Relaxed crystal structures

AuIrF8 (C2), relaxed in r2SCAN:
{"group": "C2", "cell": {"a": 10.358, "b": 5.66, "c": 6.452, "beta": 127.47}, "sites": [["Ir", "2a", 0, 0, 0], ["Au", "2b", 0, 0.2558, 0.5], ["F", "4c", 0.056, -0.0063, 0.7606], ["F", "4c", 0.8411, 0.7703, 0.7945], ["F", "4c", 0.8391, 0.2219, 0.785], ["F", "4c", 0.0576, 0.4886, 0.751]]}

PtIrF8 (C2), relaxed in r2SCAN:
{"group": "C2", "cell": {"a": 9.623, "b": 5.729, "c": 6.732, "beta": 136.63}, "sites": [["Ir", "2a", 0, 0, 0], ["Pt", "2b", 0, 0.242, 0.5], ["F", "4c", 0.0366, 0.9873, 0.7446], ["F", "4c", 0.7942, 0.7395, 0.7523], ["F", "4c", 0.7941, 0.215, 0.7541], ["F", "4c", 0.037, 0.4661, 0.7403]]}

PtIrF8 (P-1), relaxed in r2SCAN:
{"group": "P-1", "cell": {"a": 5.317, "b": 4.928, "c": 5.515, "alpha": 89.85, "beta": 119.27, "gamma": 90.34}, "sites": [["Ir", "1a", 0, 0, 0], ["Pt", "1e", 0.5, 0.5, 0], ["F", "2i", 0.259, 0.3183, 0.1391], ["F", "2i", 0.2285, 0.8144, 0.8526], ["F", "2i", 0.2408, 0.8237, 0.3351], ["F", "2i", 0.7417, 0.6875, 0.3413]]}

PtIrF8 (P2), relaxed in r2SCAN:
{"group": "P2", "cell": {"a": 4.915, "b": 5.607, "c": 4.703, "beta": 89.58}, "sites": [["Ir", "1a", 0, 0, 0], ["Pt", "1d", 0.5, 0.7657, 0.5], ["F", "2e", 0.3312, 0.0164, 0.2422], ["F", "2e", 0.8357, 0.752, 0.2637], ["F", "2e", 0.84, 0.2201, 0.2412], ["F", "2e", 0.3353, 0.541, 0.2596]]}
